Crystal record: CsRbTeF4Br2 (I-4m2)

This crystal was derived from Rb2SeF4Br2 (I4/mmm; itself a constructed crystal) by replacing Se by Te, then replacing 50% of the Rb by Cs in an ordered pattern.

Structure relaxed by r2SCAN in our DFT code. Relaxed separately: the hybrid HSE06 (our DFT code) and PBEsol (our DFT code).

Computing times, on virtual CPUs of a shared AMD EPYC server
Method | k-points | One run
r2SCAN (our DFT code) | 5×5×5 | 70 s on 1 CPU
PBEsol (our DFT code) | 5×5×5 | 32 s on 1 CPU
MS2 (GPAW) | 5×5×5 | not given
TASK (VASP) | 5×5×5 | not given
HSE12 (VASP) | 3×3×3 | not given
HSE06 (our DFT code) | 3×3×3 | 95 s on 1 CPU
One run is the wall time to compute the 9-atom cell from scratch, at fixed geometry with those k-points, plus any analysis of its bands, orbitals and charges, which differs between methods. Semilocal runs correct the energies, forces and stresses of HSE12 (VASP) and HSE06 (our DFT code) for a coarse k-mesh, and a single run's time leaves them out.

Spin-orbit coupling is left out of the properties listed below, though the crystal holds Te. The formation energy's elemental references include the Br2 molecule. The HSE06 k-mesh is coarse, which can put its gap about 0.05 eV off.

data_CsRbTeF4Br2
_symmetry_space_group_name_H-M 'I-4m2'
_symmetry_Int_Tables_number 119
_cell_length_a 7.513
_cell_length_b 7.513
_cell_length_c 9.465
_cell_angle_alpha 90
_cell_angle_beta 90
_cell_angle_gamma 90
loop_
_atom_site_label
_atom_site_fract_x
_atom_site_fract_y
_atom_site_fract_z
F1 0.2744 0 0.0082
Te1 0 0 0
Br1 0 0 0.2928
Cs1 0 0.5 0.25
Rb1 0.5 0 0.25

Band gap (eV): r2SCAN gives 2.67, HSE06 gives 3.30, PBEsol gives 2.49
Formation energy (eV/atom): r2SCAN gives −2.180, HSE06 gives −2.062, PBEsol gives −2.064
Volume per atom (Å³): r2SCAN gives 29.68, HSE06 gives 30.66, PBEsol gives 29.26
Mean static permittivity: PBEsol gives 7.2

In r2SCAN the gap is direct; the valence edge is mainly Br p and F p; the conduction edge is mainly Te p and Br p. TASK in the program GPAW has no result, as it didn't converge within the allowed steps.

At 0 K, r2SCAN finds no imaginary vibration at the zone centre, though the machine-learned potential SevenNet-0 finds it unstable, with imaginary vibration at the zone centre (down to 39i cm⁻¹). Its r2SCAN energy of mixing from Rb2TeF4Br2 and Cs2TeF4Br2 in the I4/mmm structure is +3 meV/atom.